Relaxed surfaces of Mg3H4Si2O9 (P31m)

Miller indices refer to the conventional cell with roughly a = 5.3 Å, c = 7.2 Å. A slab's termination, or an adsorbate's site, needn't be the most stable one. Unless it was free, the lattice is the bulk crystal's, which may come from another functional.

A (0001) slab (8 H, 6 Mg, 18 O and 4 Si atoms), relaxed in r2SCAN+rVV10 with the first 15 atoms held:
36
Lattice="5.3023 0 0 -2.6511 4.5919 0 0 0 26.8372" pbc="T T F"
H 0 0 11.173
Si 2.651 1.531 11.856
Si 0 3.061 11.856
O 2.691 0 12.461
O -1.346 2.331 12.461
O 1.306 2.261 12.461
H 3.461 0 14.376
H 0.921 1.595 14.376
H -1.73 2.997 14.376
O 3.529 0 15.335
O 0.887 1.536 15.335
O -1.765 3.056 15.335
Mg 1.758 0 16.304
Mg -0.879 1.523 16.304
Mg 1.772 3.069 16.304
H 3.526 0 7.154
H 0.888 1.538 7.154
H -1.763 3.053 7.154
O 3.533 0 8.109
O 0.885 1.532 8.109
O -1.766 3.06 8.109
Mg 1.763 0 9.134
Mg -0.882 1.527 9.134
Mg 1.769 3.065 9.134
O 0 0 10.212
O 2.651 1.531 10.244
O 0 3.061 10.244
O 0 0 17.382
O 2.651 1.531 17.422
O 0 3.061 17.422
H 0 0 18.342
Si 2.651 1.531 19.04
Si 0 3.061 19.04
O 2.622 0 19.593
O -1.311 2.271 19.593
O 1.34 2.321 19.593

A (10-10) slab (12 H, 9 Mg, 27 O and 6 Si atoms), relaxed in r2SCAN+rVV10:
54
Lattice="5.3023 0 0 0 7.2161 0 0 0 28.0263" pbc="T T F"
O 4.012 3.876 7.282
H 3.513 5.68 7.321
O 3.376 6.614 7.582
Mg 1.81 0.462 7.764
O 0.164 1.487 7.947
Si 4.506 2.759 8.215
O 3.086 1.808 8.84
H 1.167 5.489 8.869
O 1 6.396 9.145
Mg 4.49 7.202 9.081
H 2.452 2.453 9.186
O 5.08 3.393 9.669
H 3.649 5.29 10.455
O 3.553 6.222 10.684
O 0.07 0.999 10.925
Mg 1.692 6.919 10.947
Si 0.032 2.601 11.045
O 1.473 3.159 11.621
O 4.132 3.072 12.067
O 2.629 0.887 12.418
H 0.898 4.984 12.406
O 0.846 5.944 12.438
Mg 4.392 6.964 12.422
Si 2.676 2.49 12.505
O 5.276 0.806 14.013
H 5.294 1.765 14.013
O 2.42 3.042 14.013
H 3.479 5.027 14.013
O 3.502 5.988 14.013
Mg 1.716 6.926 14.013
Si 2.676 2.49 15.521
O 2.629 0.887 15.608
H 0.898 4.984 15.62
O 0.846 5.944 15.589
Mg 4.392 6.964 15.605
O 4.132 3.072 15.959
O 1.473 3.159 16.406
Si 0.032 2.601 16.981
O 0.07 0.999 17.101
Mg 1.692 6.919 17.08
O 3.553 6.222 17.342
H 3.649 5.29 17.571
O 5.08 3.393 18.357
H 2.452 2.453 18.84
O 1 6.396 18.881
Mg 4.49 7.202 18.945
O 3.086 1.808 19.187
H 1.167 5.489 19.157
Si 4.506 2.759 19.811
O 0.164 1.487 20.079
Mg 1.81 0.462 20.262
O 3.376 6.614 20.444
O 4.012 3.876 20.744
H 3.513 5.68 20.705

A (10-13) slab (20 H, 15 Mg, 45 O and 10 Si atoms), relaxed in r2SCAN+rVV10 with the first 45 atoms held:
90
Lattice="5.3023 0 0 2.6511 15.5513 0 0 0 27.8802" pbc="T T F"
H 3.572 8.457 11.421
O 6.18 10.315 11.531
Mg 7.074 12.113 11.682
Si 5.302 1.921 12.001
O 2.651 14.022 12.01
H 2.651 0.249 12.106
H 6.223 7.215 12.072
O 3.957 2.849 12.197
O 1.306 2.911 12.165
O 3.538 8.955 12.243
Mg 4.41 10.764 12.389
O 5.302 12.666 12.72
H 3.461 5.802 12.812
O 6.189 7.607 12.949
Mg 1.772 9.415 13.095
O 5.342 0.846 13.247
O 2.651 11.287 13.387
Si 2.651 14.761 13.421
H 0.921 4.39 13.552
O 3.529 6.247 13.661
Mg 4.423 8.046 13.813
O 5.302 9.954 14.141
Si 5.302 13.405 14.131
H 3.572 3.148 14.203
H 2.651 11.732 14.237
O 3.957 14.333 14.328
O 6.608 14.394 14.296
O 0.887 4.887 14.374
Mg 1.758 6.697 14.52
H 0.81 1.735 14.943
O 2.651 8.598 14.851
O 3.538 3.54 15.079
Mg 4.423 5.348 15.226
O 5.342 12.33 15.377
O 5.302 7.22 15.518
Si 5.302 10.693 15.552
H 3.572 0.322 15.683
O 0.878 2.18 15.792
Mg 1.772 3.978 15.944
O 2.651 5.886 16.271
Si 2.651 9.338 16.262
H 3.572 14.631 16.334
H 5.302 7.665 16.367
O 3.957 10.327 16.427
O 6.608 10.265 16.459
H 1.19 2.649 7.824
H 6.174 15.486 7.759
O 0.655 1.884 8.04
H 3.54 14.106 8.487
O 3.465 0.288 8.645
Mg 4.336 2.024 9.052
H 6.187 12.596 9.244
O 3.513 14.494 9.361
Mg 1.717 0.878 9.539
O 2.723 2.644 9.911
H 3.562 11.25 9.944
O 6.182 13.043 10.089
Mg 7.028 14.882 10.262
O 5.279 1.153 10.596
H 6.178 9.798 10.726
O 3.545 11.705 10.785
Mg 4.406 13.557 10.963
O 5.285 15.376 11.242
Si 2.662 3.494 11.32
O 2.712 5.047 11.313
O 3.513 0.792 16.531
Mg 4.467 2.591 16.641
O 5.328 4.469 17.006
O 3.445 14.931 17.234
Mg 1.677 1.124 17.267
O 2.681 8.27 17.496
Si 2.665 6.667 17.676
H 6.111 12.8 17.671
O 5.979 13.555 18.243
Mg 7.015 15.259 18.18
O 5.365 1.84 18.38
O 2.751 2.979 18.393
Si 5.32 5.311 18.39
O 1.35 6.222 18.539
O 3.976 6.205 18.534
H 2.645 3.905 18.665
Mg 4.353 14.268 18.877
O 2.663 0.513 19.05
O 5.332 4.244 19.615
Si 2.728 1.917 19.793
Si 5.372 2.635 19.791
O 2.785 14.724 19.83
H 7.617 14.267 20.523
O 4.051 2.214 20.647
O 1.419 2.298 20.636

A (10-12) slab (16 H, 12 Mg, 36 O and 8 Si atoms), relaxed in r2SCAN+rVV10 with the first 34 atoms held:
72
Lattice="5.3023 0 0 0 11.6797 0 0 0 27.8386" pbc="T T F"
O 2.651 1.544 11.414
Mg 1.772 11.33 11.468
O 1.306 4.765 11.74
O 0.887 9.525 11.654
Si 0 3.762 11.759
O 3.957 4.71 11.783
H 3.461 7.726 11.849
H 2.651 2.136 12.167
O 0 0.37 12.397
Mg 4.423 10.114 12.423
O 3.529 8.318 12.602
H 0.921 6.472 12.834
O 0.04 2.932 13.18
O 2.651 10.847 13.343
Mg 1.758 8.917 13.364
O 0.887 7.111 13.551
Si 0 1.355 13.65
H 3.572 5.369 13.7
Mg 4.423 7.719 14.305
O 0 9.613 14.251
O 3.538 5.915 14.491
Si 2.651 0.151 14.596
O 1.306 1.099 14.62
O 3.957 1.154 14.577
H 0.81 4.115 14.686
H 0 10.205 15.005
O 2.651 8.439 15.234
Mg 1.772 6.503 15.26
O 0.878 4.707 15.439
H 3.572 2.861 15.671
O 2.691 11.001 16.017
Mg 4.41 5.306 16.201
O 0 7.236 16.18
O 3.538 3.5 16.388
H 1.194 3.693 7.488
O 0.666 3.004 7.891
H 3.501 1.007 7.973
O 3.466 1.548 8.761
Mg 4.337 3.314 8.833
H 0.907 11.424 8.982
Mg 1.718 2.26 9.532
O 2.733 4.111 9.573
O 0.876 0.344 9.729
H 3.532 9.999 10.067
Mg 4.379 0.86 10.5
O 5.279 2.748 10.525
O 2.694 6.73 10.584
O 3.534 10.724 10.695
Si 2.661 5.188 10.805
H 1.015 8.805 11.025
Si 2.647 9.447 16.473
H 0.826 1.506 16.569
Mg 1.648 3.829 17.001
O 0.769 2.099 17.327
Si 5.3 8.271 17.414
O 1.318 9.222 17.4
O 3.944 9.172 17.436
O 2.769 5.985 17.82
H 3.352 0.256 17.99
O 0.071 4.817 18.012
H 2.711 6.945 17.955
Mg 4.352 2.692 18.192
O 3.311 1.022 18.564
O 0.027 7.413 18.795
O 2.639 3.643 18.891
Mg 1.685 1.845 19.079
Si 0.071 5.855 19.251
Si 2.722 5.159 19.365
O 0.116 2.48 19.925
O 1.422 5.69 20.143
O 4.047 5.591 20.163
H 4.961 2.213 20.718
